Relaxed structures: P-31m CaSb2O6(10-12) on I-4 ZnGa2S4(100)

2 cells of CaSb2O6(10-12) on 2 of ZnGa2S4(100), with [1-210] along [001]; the film is strained by +1.7% and −1.6% in the plane and +0.2% along its normal. The learned potential PET-MAD placed the film on the substrate, for up to three pairs of terminations. DFT then relaxed up to 6 Å on each side of the interface, with the rest of the substrate held and the rest of the film rigid, and the same atoms of each slab alone.

The interface (18 Ca, 28 Ga, 108 O, 56 S, 36 Sb and 14 Zn atoms), relaxed in r2SCAN+rVV10:
260
Lattice="0 10.3367 0 -10.5575 0 0 0 0 53.76" pbc="T T F"
S -9.185 1.212 7.356
S -3.906 1.212 7.356
S -6.634 3.956 7.468
S -1.355 3.956 7.468
Ga -7.953 2.518 8.596
Ga -2.674 2.518 8.596
Zn -10.253 0.399 9.079
Zn -4.974 0.399 9.079
Ga -5.607 4.748 9.191
Ga -0.328 4.748 9.191
S -6.607 6.545 10.109
S -1.328 6.545 10.109
S -6.657 1.396 10.216
S -1.378 1.396 10.216
S -9.187 3.785 10.2
S -3.908 3.785 10.2
S -9.174 8.983 10.152
S -3.896 8.983 10.152
Zn -7.941 5.214 11.534
Zn -2.662 5.214 11.534
Ga -10.542 7.769 11.508
Ga -5.263 7.769 11.508
Ga -7.892 10.332 11.499
Ga -2.613 10.332 11.499
S -9.246 1.339 12.773
S -3.967 1.339 12.773
S -6.547 3.832 12.812
S -1.269 3.832 12.812
S -6.651 8.981 12.845
S -1.372 8.981 12.845
S -9.227 6.544 12.908
S -3.949 6.544 12.908
Zn -5.279 0 14.151
Zn 0 0 14.151
Ga -7.918 2.584 14.151
Ga -2.639 2.584 14.151
Ga -5.279 5.168 14.151
Ga 0 5.168 14.151
S -6.616 6.524 15.411
S -1.337 6.524 15.411
S -6.581 1.356 15.53
S -1.302 1.356 15.53
S -9.298 3.813 15.488
S -4.019 3.813 15.488
S -9.178 8.981 15.453
S -3.899 8.981 15.453
Ga -7.918 0 16.79
Ga -2.639 0 16.79
Zn -7.918 5.168 16.79
Zn -2.639 5.168 16.79
Ga -5.279 7.753 16.79
Ga 0 7.753 16.79
S -9.255 1.356 18.05
S -3.976 1.356 18.05
S -6.538 3.813 18.093
S -1.26 3.813 18.093
S -6.659 8.981 18.127
S -1.38 8.981 18.127
S -9.221 6.524 18.17
S -3.942 6.524 18.17
Zn -5.279 0 19.43
Zn 0 0 19.43
Ga -7.918 2.584 19.43
Ga -2.639 2.584 19.43
Ga -5.279 5.168 19.43
Ga 0 5.168 19.43
S -6.579 6.604 20.633
S -1.347 6.538 20.702
S -9.168 8.931 20.668
S -6.568 1.335 20.788
S -1.308 1.347 20.819
S -9.294 3.84 20.765
S -4.035 3.821 20.759
S -3.876 9.026 20.816
Zn -7.859 5.242 21.963
Ga -7.885 10.263 22.004
Zn -2.798 5.313 22.056
Ga -5.284 7.79 22.104
Ga -0.013 7.796 22.058
Ga -2.542 10.313 22.196
S -9.274 1.312 23.11
S -6.502 3.798 23.124
S -1.61 3.859 23.387
S -9.201 6.548 23.416
S -6.698 8.951 23.449
S -3.938 1.224 23.487
S -1.199 9.025 23.539
S -4.045 6.593 23.568
Ga -10.328 4.773 24.084
Ga -7.889 2.522 24.394
Ga -5.485 5.162 24.653
Zn -5.216 10.227 24.833
Zn -10.244 0.229 24.881
Ga -2.732 2.481 24.99
S -9.298 3.733 25.701
O -6.746 5.876 25.739
S -6.583 1.465 25.849
S -4.348 3.789 26.023
S -1.146 1.485 26.067
O -9.219 10.05 26.506
O -5.317 9.386 26.645
Sb -7.355 9.829 27.126
Sb -7.519 5.1 27.314
O -3.407 6.414 27.584
O -3.742 1.324 27.651
O -9.099 5.943 27.743
O -7.453 3.353 27.958
Ca -0.452 4.911 28.029
O -7.64 8.232 27.978
Ca -0.514 9.922 27.982
O -2.696 9.116 28.139
O -2.495 3.847 28.335
Sb -4.236 4.864 28.434
Sb -4.495 10.028 28.397
O -6.039 5.675 28.514
O -6.384 0.348 28.68
O -1.095 6.888 29.007
O -1.171 1.483 29.148
Sb -3.012 7.48 29.205
Sb -3.039 2.195 29.287
O -4.787 8.367 29.431
O -4.736 3.26 29.471
Ca -6.943 2.338 29.897
O -10.233 3.895 29.892
O -10.183 9.095 29.889
Ca -6.949 7.462 29.958
O -3.824 0.582 30.113
O -3.666 5.822 30.094
O -9.181 1.337 30.409
O -9.159 6.533 30.505
Sb -0.367 2.261 30.786
Sb -0.344 7.462 30.758
O -2.211 8.169 30.911
O -2.246 2.897 31
O -7.664 4.207 31.223
O -7.663 9.349 31.246
Sb -9.527 4.873 31.491
Sb -9.512 10.043 31.495
O -0.739 5.794 31.748
O -0.692 0.625 31.839
O -6.164 1.365 32.039
O -6.145 6.522 32.038
Ca -2.93 4.872 32.173
Ca -2.929 10.05 32.177
O -10.21 3.235 32.373
O -10.227 8.407 32.371
O -5.096 3.946 32.613
O -5.096 9.114 32.613
Sb -6.838 4.885 32.911
Sb -6.838 10.053 32.911
O -8.696 0.411 33.147
O -8.696 5.58 33.147
O -3.608 1.611 33.423
O -3.608 6.78 33.423
Sb -5.467 2.303 33.66
Sb -5.467 7.471 33.66
O -7.209 3.24 33.958
O -7.209 8.408 33.958
O -2.099 3.946 34.229
O -2.099 9.114 34.229
Ca -9.403 2.301 34.383
Ca -9.403 7.469 34.383
O -6.147 0.657 34.533
O -6.147 5.826 34.533
O -1.037 1.362 34.804
O -1.037 6.53 34.804
Sb -2.78 2.3 35.103
Sb -2.78 7.469 35.103
O -4.638 2.996 35.338
O -4.638 8.164 35.338
O -10.107 4.195 35.615
O -10.107 9.364 35.615
Sb -1.409 4.887 35.851
Sb -1.409 10.055 35.851
O -3.151 0.656 36.149
O -3.151 5.824 36.149
O -8.598 1.361 36.42
O -8.598 6.53 36.42
Ca -5.345 4.885 36.575
Ca -5.345 10.054 36.575
O -2.088 3.241 36.725
O -2.088 8.41 36.725
O -7.536 3.946 36.995
O -7.536 9.114 36.995
Sb -9.279 4.885 37.294
Sb -9.279 10.053 37.294
O -0.579 0.411 37.529
O -0.579 5.58 37.529
O -6.049 1.611 37.806
O -6.049 6.78 37.806
Sb -7.908 2.303 38.043
Sb -7.908 7.471 38.043
O -9.65 3.24 38.34
O -9.65 8.408 38.34
O -4.54 3.946 38.612
O -4.54 9.114 38.612
Ca -1.286 2.301 38.766
Ca -1.286 7.469 38.766
O -8.588 0.657 38.916
O -8.588 5.826 38.916
O -3.478 1.362 39.187
O -3.478 6.53 39.187
Sb -5.221 2.3 39.485
Sb -5.221 7.469 39.485
O -7.079 2.996 39.721
O -7.079 8.164 39.721
O -1.99 4.195 39.997
O -1.99 9.364 39.997
Sb -3.849 4.887 40.234
Sb -3.849 10.055 40.234
O -5.592 0.656 40.532
O -5.592 5.824 40.532
O -0.481 1.361 40.803
O -0.481 6.53 40.803
Ca -7.756 4.878 41.026
Ca -7.756 10.047 41.026
O -4.553 3.254 41.097
O -4.553 8.422 41.097
O -9.966 3.95 41.417
O -9.966 9.118 41.417
Sb -1.169 4.881 41.666
Sb -1.169 10.049 41.666
O -3.019 0.414 41.9
O -3.019 5.582 41.9
O -8.505 1.601 42.297
O -8.505 6.769 42.297
Sb -10.359 2.3 42.448
Sb -10.359 7.468 42.448
O -1.538 3.255 42.736
O -1.538 8.423 42.736
Ca -3.833 2.312 43.099
O -7.036 3.932 43.114
Ca -3.833 7.481 43.099
O -7.036 9.101 43.114
O -0.499 0.644 43.299
O -0.499 5.813 43.299
O -5.974 1.329 43.722
O -5.974 6.498 43.722
Sb -7.699 2.284 44.019
Sb -7.699 7.453 44.019
O -9.622 2.924 44.21
O -4.415 4.248 44.217
O -9.622 8.092 44.21
O -4.415 9.417 44.217
Sb -6.298 4.841 44.786
Sb -6.298 10.009 44.786
O -2.967 1.713 45.034
O -2.967 6.881 45.034
O -8.087 0.629 45.064
O -8.087 5.797 45.064
Ca -10.333 4.851 45.21
Ca -10.333 10.02 45.21
Sb -3.401 0.018 45.618
O -7.078 3.252 45.616
Sb -3.401 5.187 45.618
O -7.078 8.42 45.616
O -1.796 4.442 46.19
O -1.796 9.61 46.19
O -5.194 0.167 46.396
O -5.194 5.336 46.396

The strained slab of P-31m CaSb2O6(10-12) alone (18 Ca, 108 O and 36 Sb atoms), relaxed in r2SCAN+rVV10:
162
Lattice="0 10.3367 0 -10.5575 0 0 0 0 33.6" pbc="T T F"
O -5.471 4.44 6.984
O -5.472 9.608 6.985
O -8.854 0.17 7.173
O -8.853 5.337 7.173
O -3.599 1.348 7.767
Sb -7.26 4.589 7.76
O -3.599 6.517 7.767
Sb -7.261 9.758 7.761
Ca -0.328 4.924 8.144
Ca -0.329 10.092 8.144
O -2.596 3.973 8.307
O -2.596 9.141 8.307
O -7.697 2.907 8.357
O -7.699 8.076 8.357
Sb -4.374 4.934 8.601
Sb -4.375 10.102 8.601
O -6.254 0.36 9.166
O -1.057 1.682 9.155
O -6.254 5.528 9.165
O -1.056 6.851 9.155
Sb -2.98 2.321 9.356
Sb -2.98 7.489 9.356
O -4.696 3.274 9.657
O -4.697 8.442 9.657
O -10.176 3.962 10.067
O -10.176 9.13 10.067
O -3.643 0.677 10.265
Ca -6.846 2.294 10.29
O -3.643 5.845 10.264
Ca -6.846 7.462 10.29
O -9.143 1.346 10.63
O -9.143 6.514 10.629
Sb -0.318 2.305 10.912
Sb -0.318 7.473 10.912
O -2.171 2.999 11.072
O -2.171 8.167 11.072
O -7.66 4.198 11.479
O -7.66 9.366 11.479
Sb -9.512 4.895 11.706
Sb -9.512 10.063 11.706
O -0.71 0.661 11.951
O -0.71 5.829 11.951
O -6.118 1.348 12.285
Ca -2.919 4.895 12.347
O -6.118 6.516 12.285
Ca -2.919 10.063 12.347
O -10.207 3.242 12.547
O -10.207 8.411 12.547
O -5.087 3.95 12.845
O -5.087 9.118 12.845
Sb -6.83 4.888 13.143
Sb -6.83 10.056 13.143
O -8.687 0.415 13.379
O -8.687 5.583 13.379
O -3.599 1.615 13.655
O -3.599 6.783 13.655
Sb -5.458 2.306 13.892
Sb -5.458 7.475 13.892
O -7.201 3.244 14.19
O -7.201 8.412 14.19
O -2.09 3.949 14.461
O -2.09 9.117 14.461
Ca -9.394 2.305 14.615
Ca -9.394 7.473 14.615
O -6.138 0.661 14.765
O -6.138 5.829 14.765
O -1.029 1.365 15.036
O -1.029 6.534 15.036
Sb -2.771 2.304 15.335
Sb -2.771 7.472 15.335
O -4.629 2.999 15.57
O -4.629 8.167 15.57
O -10.098 4.199 15.847
O -10.098 9.367 15.847
Sb -1.4 4.891 16.083
Sb -1.4 10.059 16.083
O -3.143 0.659 16.381
O -3.143 5.828 16.381
O -8.589 1.365 16.652
O -8.589 6.533 16.652
Ca -5.336 4.889 16.807
Ca -5.336 10.057 16.807
O -2.08 3.245 16.957
O -2.08 8.413 16.957
O -7.528 3.95 17.227
O -7.528 9.118 17.227
Sb -9.27 4.888 17.526
Sb -9.27 10.056 17.526
O -0.571 0.415 17.761
O -0.571 5.583 17.761
O -6.04 1.615 18.038
O -6.04 6.783 18.038
Sb -7.899 2.306 18.275
Sb -7.899 7.475 18.275
O -9.642 3.244 18.572
O -9.642 8.412 18.572
O -4.531 3.949 18.844
O -4.531 9.117 18.844
Ca -1.278 2.305 18.998
Ca -1.278 7.473 18.998
O -8.579 0.661 19.148
O -8.579 5.829 19.148
O -3.469 1.365 19.419
O -3.469 6.534 19.419
Sb -5.212 2.304 19.717
Sb -5.212 7.472 19.717
O -7.07 2.999 19.953
O -7.07 8.167 19.953
O -1.982 4.199 20.229
O -1.982 9.367 20.229
Sb -3.841 4.891 20.466
Sb -3.841 10.059 20.466
O -5.583 0.659 20.763
O -5.583 5.828 20.763
O -0.473 1.365 21.035
O -0.473 6.533 21.035
O -4.545 3.258 21.328
Ca -7.748 4.882 21.258
O -4.545 8.426 21.328
Ca -7.748 10.05 21.258
O -9.957 3.953 21.649
O -9.957 9.122 21.649
Sb -1.16 4.885 21.898
Sb -1.16 10.053 21.898
O -3.011 0.418 22.132
O -3.011 5.586 22.132
O -8.496 1.604 22.529
O -8.496 6.773 22.529
Sb -10.351 2.303 22.68
Sb -10.351 7.472 22.68
O -1.53 3.258 22.968
O -1.53 8.427 22.968
Ca -3.824 2.316 23.331
O -7.028 3.936 23.346
Ca -3.824 7.484 23.331
O -7.028 9.104 23.346
O -0.491 0.648 23.531
O -0.491 5.816 23.531
O -5.966 1.333 23.954
O -5.966 6.501 23.954
Sb -7.69 2.288 24.251
Sb -7.69 7.456 24.251
O -9.614 2.927 24.442
O -4.406 4.252 24.449
O -9.614 8.096 24.442
O -4.406 9.42 24.449
Sb -6.289 4.845 25.018
Sb -6.289 10.013 25.018
O -8.079 0.633 25.296
O -2.959 1.716 25.266
O -8.079 5.801 25.296
O -2.959 6.885 25.266
Ca -10.324 4.855 25.442
Ca -10.324 10.023 25.442
O -7.07 3.255 25.848
O -7.07 8.424 25.848
Sb -3.393 0.022 25.85
Sb -3.393 5.19 25.85
O -1.788 4.446 26.422
O -1.788 9.614 26.422
O -5.185 0.171 26.628
O -5.185 5.339 26.628
